Relaxed structures from a DFT study of the reaction CH3* + H* → CH4(g) (recombinative desorption) at two neighbouring top atoms (Ga-CH3 and Ga-H) on otherwise H-covered GaN(0001), with one Si atom in the nearest like top site that isn't bonded to the site

They can include metastable forms and reference structures, such as a clean host or a free molecule. Learned potentials proposed many of the starting structures, and made any amorphous part.

A slab (B3CF9Ga47H20N48Si, net moment 1 μB), relaxed in r2SCAN+rVV10 with the first 45 atoms held:
129
Lattice="11.0051 0 0 -5.5026 9.5307 0 0 0 27.5" pbc="T T F"
F 3.091 1.156 6
F 8.459 2.099 6
F -0.544 3.099 6
F -2.412 4.332 6
F 2.956 5.276 6
F 4.958 6.276 6
F 3.091 7.509 6
F -2.546 8.453 6
F -0.544 9.453 6
B 3.668 0 6.457
B -1.834 3.177 6.457
B 3.668 6.354 6.457
H 9.171 0 6.987
H 0.917 1.588 6.987
H 6.42 1.588 6.987
H 3.668 3.177 6.987
H 0.917 4.765 6.987
H 6.42 4.765 6.987
H -1.834 6.354 6.987
H -4.585 7.942 6.987
H 0.917 7.942 6.987
N 3.668 0 7.997
N 9.171 0 7.997
N 0.917 1.588 7.997
N 6.42 1.588 7.997
N -1.834 3.177 7.997
N 3.668 3.177 7.997
N 0.917 4.765 7.997
N 6.42 4.765 7.997
N -1.834 6.354 7.997
N 3.668 6.354 7.997
N -4.585 7.942 7.997
N 0.917 7.942 7.997
Ga 1.834 0 8.635
Ga 7.337 0 8.635
Ga -0.917 1.588 8.635
Ga 4.586 1.588 8.635
Ga 1.834 3.177 8.635
Ga 7.337 3.177 8.635
Ga -0.917 4.765 8.635
Ga 4.585 4.765 8.635
Ga -3.668 6.354 8.635
Ga 1.834 6.354 8.635
Ga -0.917 7.942 8.635
Ga 4.585 7.942 8.635
N 1.83 -0.001 10.576
N -0.912 1.585 10.582
N 4.583 1.593 10.572
N 1.835 3.177 10.568
N 7.334 3.18 10.578
N -0.914 4.771 10.582
N 4.586 4.761 10.582
N -3.668 6.356 10.567
N 1.828 6.353 10.583
N -0.915 7.938 10.576
N 4.59 7.945 10.582
N 1.834 9.527 10.563
Ga 0.925 1.586 11.234
Ga 6.414 1.586 11.203
Ga -1.831 3.178 11.219
Ga 3.667 3.174 11.232
Ga 0.919 4.762 11.231
Ga 6.419 4.771 11.222
Ga -1.834 6.359 11.233
Ga 3.668 6.354 11.226
Ga -4.581 7.946 11.236
Ga 0.911 7.941 11.229
Ga -1.835 9.53 11.224
Ga 3.668 9.53 11.22
N 6.414 1.579 13.129
N 3.672 0.003 13.17
N 0.932 1.588 13.168
N 3.666 3.168 13.171
N 9.17 3.175 13.191
N 0.92 4.757 13.171
N 6.422 4.77 13.164
N -1.84 6.364 13.167
N 3.668 6.353 13.192
N -4.575 7.943 13.172
N 0.91 7.952 13.168
N 3.658 9.53 13.159
Ga 7.303 3.166 13.75
Ga 7.328 0.005 13.805
Ga -0.89 1.558 13.794
Ga 4.588 1.584 13.812
Ga 4.595 4.738 13.808
Ga -0.908 4.798 13.804
Ga 1.801 6.359 13.804
Ga 4.605 7.968 13.803
Ga 1.846 0 13.854
Ga 1.839 3.171 13.864
Ga -3.666 6.358 13.855
Ga -0.925 7.949 13.851
N 7.266 0.122 15.745
N 7.267 3.062 15.746
N 1.844 0.002 15.775
N 4.743 1.617 15.755
N 10.099 1.558 15.75
N 1.865 3.166 15.779
N -0.926 4.763 15.764
N 4.599 4.758 15.769
N 7.329 6.331 15.768
N 1.801 6.375 15.765
N -0.913 7.923 15.77
N 4.568 7.986 15.763
Ga 9.164 3.152 16.021
Ga 3.661 6.364 16.041
Si 6.419 1.575 16.293
Ga 9.135 0.024 16.512
Ga 0.948 1.583 16.518
Ga 0.93 4.735 16.515
Ga 6.419 4.782 16.514
Ga -1.853 6.365 16.523
Ga -4.566 7.943 16.513
Ga 0.883 7.974 16.517
Ga -1.815 9.52 16.52
Ga 3.683 3.168 16.552
H 6.464 1.589 17.772
H 9.079 0.03 18.056
H 0.824 1.591 18.062
H 6.488 4.655 18.053
H 0.9 4.786 18.061
H -1.833 6.31 18.07
H 6.358 7.903 18.059
H 1.004 8.013 18.057
C 3.722 3.212 18.51
H 2.839 2.72 18.92
H 4.61 2.717 18.902
H 3.73 4.245 18.867

A slab (B3CF9Ga47H20N48Si, net moment 1 μB), relaxed in r2SCAN+rVV10 with the first 45 atoms held:
129
Lattice="11.0051 0 0 -5.5026 9.5307 0 0 0 27.5" pbc="T T F"
F 3.091 1.156 6
F 8.459 2.099 6
F -0.544 3.099 6
F -2.412 4.332 6
F 2.956 5.276 6
F 4.958 6.276 6
F 3.091 7.509 6
F -2.546 8.453 6
F -0.544 9.453 6
B 3.668 0 6.457
B -1.834 3.177 6.457
B 3.668 6.354 6.457
H 9.171 0 6.987
H 0.917 1.588 6.987
H 6.42 1.588 6.987
H 3.668 3.177 6.987
H 0.917 4.765 6.987
H 6.42 4.765 6.987
H -1.834 6.354 6.987
H -4.585 7.942 6.987
H 0.917 7.942 6.987
N 3.668 0 7.997
N 9.171 0 7.997
N 0.917 1.588 7.997
N 6.42 1.588 7.997
N -1.834 3.177 7.997
N 3.668 3.177 7.997
N 0.917 4.765 7.997
N 6.42 4.765 7.997
N -1.834 6.354 7.997
N 3.668 6.354 7.997
N -4.585 7.942 7.997
N 0.917 7.942 7.997
Ga 1.834 0 8.635
Ga 7.337 0 8.635
Ga -0.917 1.588 8.635
Ga 4.586 1.588 8.635
Ga 1.834 3.177 8.635
Ga 7.337 3.177 8.635
Ga -0.917 4.765 8.635
Ga 4.585 4.765 8.635
Ga -3.668 6.354 8.635
Ga 1.834 6.354 8.635
Ga -0.917 7.942 8.635
Ga 4.585 7.942 8.635
N 1.83 -0.001 10.576
N -0.912 1.585 10.582
N 4.583 1.594 10.572
N 1.835 3.177 10.568
N 7.334 3.18 10.579
N -0.914 4.771 10.582
N 4.586 4.761 10.582
N -3.668 6.356 10.567
N 1.829 6.353 10.583
N -0.915 7.939 10.576
N 4.59 7.945 10.582
N 1.834 9.527 10.563
Ga 3.667 -0.001 11.224
Ga 0.925 1.586 11.234
Ga 6.414 1.586 11.202
Ga -1.831 3.178 11.219
Ga 3.667 3.174 11.232
Ga 0.919 4.762 11.231
Ga 6.419 4.772 11.223
Ga -1.834 6.359 11.233
Ga 3.668 6.354 11.227
Ga -4.581 7.946 11.236
Ga 0.911 7.941 11.229
Ga 3.668 9.53 11.219
N 6.414 1.58 13.129
N 3.672 0.003 13.17
N 9.161 -0.001 13.159
N 0.932 1.588 13.168
N 3.666 3.169 13.171
N 9.17 3.176 13.191
N 0.92 4.758 13.171
N 6.422 4.77 13.164
N -1.84 6.364 13.167
N 3.668 6.354 13.194
N -4.576 7.943 13.172
N 0.911 7.952 13.168
Ga 7.303 3.166 13.75
Ga 7.329 0.005 13.805
Ga -0.89 1.558 13.794
Ga 4.588 1.584 13.812
Ga 4.596 4.738 13.809
Ga -0.907 4.798 13.804
Ga 1.8 6.359 13.805
Ga 4.605 7.969 13.803
Ga 1.846 0 13.854
Ga 1.839 3.171 13.864
Ga -3.666 6.358 13.855
Ga -0.924 7.949 13.851
N 7.267 0.122 15.745
N 7.266 3.061 15.746
N 1.843 0.001 15.775
N 4.743 1.617 15.755
N 10.099 1.559 15.75
N 1.864 3.167 15.778
N -0.927 4.763 15.764
N 4.599 4.757 15.77
N 7.329 6.331 15.767
N 1.802 6.375 15.766
N -0.913 7.923 15.77
N 4.567 7.986 15.763
Ga 9.163 3.153 16.021
Ga 3.661 6.364 16.04
Si 6.418 1.574 16.293
Ga 9.135 0.024 16.512
Ga 0.946 1.584 16.518
Ga 0.929 4.735 16.515
Ga 6.42 4.782 16.514
Ga -1.853 6.364 16.522
Ga -4.567 7.942 16.513
Ga 0.884 7.974 16.517
Ga -1.817 9.517 16.52
Ga 3.682 3.167 16.552
H 6.463 1.587 17.772
H 9.08 0.03 18.056
H 0.826 1.592 18.062
H 6.489 4.658 18.053
H 0.894 4.788 18.061
H -1.833 6.313 18.069
H 6.359 7.903 18.06
H 1.003 8.014 18.057
C 3.726 3.208 18.509
H 2.922 2.602 18.927
H 4.677 2.839 18.892
H 3.594 4.233 18.866

A slab (B3F9Ga47H16N48Si, net moment 1 μB), relaxed in r2SCAN+rVV10 with the first 45 atoms held:
124
Lattice="11.0051 0 0 -5.5026 9.5307 0 0 0 27.5" pbc="T T F"
F 3.091 1.156 6
F 8.459 2.099 6
F -0.544 3.099 6
F -2.412 4.332 6
F 2.956 5.276 6
F 4.958 6.276 6
F 3.091 7.509 6
F -2.546 8.453 6
F -0.544 9.453 6
B 3.668 0 6.457
B -1.834 3.177 6.457
B 3.668 6.354 6.457
H 9.171 0 6.987
H 0.917 1.588 6.987
H 6.42 1.588 6.987
H 3.668 3.177 6.987
H 0.917 4.765 6.987
H 6.42 4.765 6.987
H -1.834 6.354 6.987
H -4.585 7.942 6.987
H 0.917 7.942 6.987
N 3.668 0 7.997
N 9.171 0 7.997
N 0.917 1.588 7.997
N 6.42 1.588 7.997
N -1.834 3.177 7.997
N 3.668 3.177 7.997
N 0.917 4.765 7.997
N 6.42 4.765 7.997
N -1.834 6.354 7.997
N 3.668 6.354 7.997
N -4.585 7.942 7.997
N 0.917 7.942 7.997
Ga 1.834 0 8.635
Ga 7.337 0 8.635
Ga -0.917 1.588 8.635
Ga 4.586 1.588 8.635
Ga 1.834 3.177 8.635
Ga 7.337 3.177 8.635
Ga -0.917 4.765 8.635
Ga 4.585 4.765 8.635
Ga -3.668 6.354 8.635
Ga 1.834 6.354 8.635
Ga -0.917 7.942 8.635
Ga 4.585 7.942 8.635
N 4.583 1.594 10.583
N 10.09 1.583 10.58
N 1.834 3.179 10.572
N 7.337 3.18 10.579
N -0.917 4.769 10.581
N 4.588 4.762 10.581
N -3.669 6.356 10.566
N 1.829 6.355 10.575
N -0.913 7.936 10.581
N 4.587 7.948 10.574
N -3.676 9.527 10.58
N 1.838 9.526 10.564
Ga 0.915 1.586 11.227
Ga 6.426 1.586 11.196
Ga -1.827 3.174 11.228
Ga 3.665 3.185 11.232
Ga 0.915 4.774 11.231
Ga 6.421 4.771 11.224
Ga -1.837 6.353 11.23
Ga 3.666 6.361 11.222
Ga 0.92 7.939 11.231
Ga 6.412 7.939 11.238
Ga -1.84 9.523 11.216
Ga 3.673 9.527 11.235
N 6.43 1.582 13.132
N 0.916 1.587 13.159
N -1.829 3.171 13.197
N 3.665 3.183 13.193
N 0.913 4.778 13.164
N 6.429 4.772 13.163
N -1.842 6.358 13.167
N 3.664 6.359 13.166
N 0.928 7.947 13.168
N 6.408 7.93 13.169
N -1.834 9.524 13.185
N 3.664 9.522 13.171
Ga 4.609 1.587 13.716
Ga -0.894 1.546 13.849
Ga 1.79 3.18 13.832
Ga 7.317 3.176 13.764
Ga -0.908 4.792 13.815
Ga 4.602 4.803 13.807
Ga -0.895 7.914 13.812
Ga -3.708 9.524 13.83
Ga 1.842 9.528 13.816
Ga -3.669 6.362 13.862
Ga 1.839 6.357 13.856
Ga 4.58 7.939 13.861
N 7.254 0.121 15.752
N -0.894 1.553 15.793
N 4.725 1.593 15.783
N 7.266 3.053 15.757
N 1.835 3.212 15.757
N -0.937 4.77 15.773
N 4.627 4.776 15.769
N 7.329 6.318 15.773
N 1.809 6.397 15.773
N -0.899 7.921 15.769
N 4.568 7.968 15.779
N -3.668 9.513 15.758
Ga 9.19 3.136 16.059
Ga 3.659 3.206 16.087
Ga -1.844 9.509 16.08
Si 6.458 1.569 16.31
Ga 9.181 0.012 16.536
Ga 0.931 4.789 16.528
Ga 6.427 4.774 16.532
Ga -1.869 6.351 16.529
Ga 3.646 6.385 16.528
Ga 6.408 7.93 16.52
Ga 0.921 7.963 16.529
Ga 1.014 1.596 16.903
H 6.433 1.592 17.79
H 9.011 0.013 18.071
H 6.495 4.617 18.069
H 0.874 4.816 18.072
H -1.822 6.37 18.075
H 6.435 7.896 18.067
H 0.902 8.075 18.07

A slab (B3F9Ga47H16N48Si, net moment 1 μB), relaxed in r2SCAN+rVV10 with the first 45 atoms held:
124
Lattice="11.0051 0 0 -5.5026 9.5307 0 0 0 27.5" pbc="T T F"
F 3.091 1.156 6
F 8.459 2.099 6
F -0.544 3.099 6
F -2.412 4.332 6
F 2.956 5.276 6
F 4.958 6.276 6
F 3.091 7.509 6
F -2.546 8.453 6
F -0.544 9.453 6
B 3.668 0 6.457
B -1.834 3.177 6.457
B 3.668 6.354 6.457
H 9.171 0 6.987
H 0.917 1.588 6.987
H 6.42 1.588 6.987
H 3.668 3.177 6.987
H 0.917 4.765 6.987
H 6.42 4.765 6.987
H -1.834 6.354 6.987
H -4.585 7.942 6.987
H 0.917 7.942 6.987
N 3.668 0 7.997
N 9.171 0 7.997
N 0.917 1.588 7.997
N 6.42 1.588 7.997
N -1.834 3.177 7.997
N 3.668 3.177 7.997
N 0.917 4.765 7.997
N 6.42 4.765 7.997
N -1.834 6.354 7.997
N 3.668 6.354 7.997
N -4.585 7.942 7.997
N 0.917 7.942 7.997
Ga 1.834 0 8.635
Ga 7.337 0 8.635
Ga -0.917 1.588 8.635
Ga 4.586 1.588 8.635
Ga 1.834 3.177 8.635
Ga 7.337 3.177 8.635
Ga -0.917 4.765 8.635
Ga 4.585 4.765 8.635
Ga -3.668 6.354 8.635
Ga 1.834 6.354 8.635
Ga -0.917 7.942 8.635
Ga 4.585 7.942 8.635
N 1.827 -0.001 10.582
N -0.913 1.584 10.582
N 4.587 1.593 10.572
N 1.832 3.176 10.573
N 7.333 3.183 10.571
N -0.916 4.775 10.577
N 4.589 4.763 10.582
N -3.666 6.352 10.569
N 1.829 6.356 10.584
N -0.915 7.934 10.576
N 4.588 7.944 10.583
N 1.835 9.525 10.562
Ga 0.916 1.586 11.238
Ga 6.426 1.591 11.202
Ga -1.834 3.184 11.215
Ga 3.672 3.177 11.22
Ga 0.91 4.769 11.228
Ga 6.422 4.767 11.233
Ga -1.834 6.356 11.247
Ga 3.666 6.352 11.231
Ga 0.91 7.944 11.233
Ga 6.422 7.936 11.23
Ga -1.83 9.526 11.211
Ga 3.667 9.53 11.222
N 6.436 1.587 13.12
N 9.161 0 13.164
N 0.918 1.589 13.195
N -1.838 3.186 13.163
N 3.675 3.169 13.162
N 0.907 4.769 13.167
N 6.426 4.762 13.174
N 3.665 6.349 13.201
N -1.838 6.359 13.183
N 6.425 7.928 13.169
N 0.905 7.955 13.174
N -1.824 9.529 13.157
Ga 7.327 0.008 13.809
Ga 4.613 1.581 13.775
Ga 10.056 1.595 13.801
Ga 1.849 3.206 13.802
Ga 7.335 3.169 13.803
Ga 4.604 4.735 13.819
Ga 1.794 6.364 13.809
Ga 4.6 7.967 13.808
Ga -3.646 9.501 13.796
Ga -0.927 4.772 13.856
Ga 7.341 6.343 13.867
Ga -0.927 7.944 13.868
N 4.766 1.593 15.707
N 7.268 3.065 15.747
N 7.281 0.124 15.751
N 10.072 1.573 15.766
N 1.854 3.189 15.76
N 4.578 4.735 15.796
N -0.926 4.769 15.776
N 7.32 6.323 15.783
N 1.794 6.386 15.769
N -0.93 7.959 15.796
N 4.568 7.971 15.767
N -3.65 9.507 15.759
Ga 0.924 1.581 16.056
Ga 3.65 6.351 16.053
Si 6.44 1.595 16.282
Ga 3.701 0.049 16.513
Ga 9.136 0.017 16.521
Ga 3.688 3.1 16.539
Ga -1.84 3.187 16.525
Ga 6.428 4.741 16.527
Ga 0.889 4.772 16.521
Ga -1.847 6.358 16.532
Ga 6.424 7.908 16.518
Ga 0.881 7.992 16.522
H 6.423 1.591 17.763
H 6.424 4.671 18.072
H 0.975 4.759 18.068
H -1.841 6.362 18.081
H 0.999 8.021 18.063
H 6.373 7.968 18.065
H 3.609 9.519 18.066
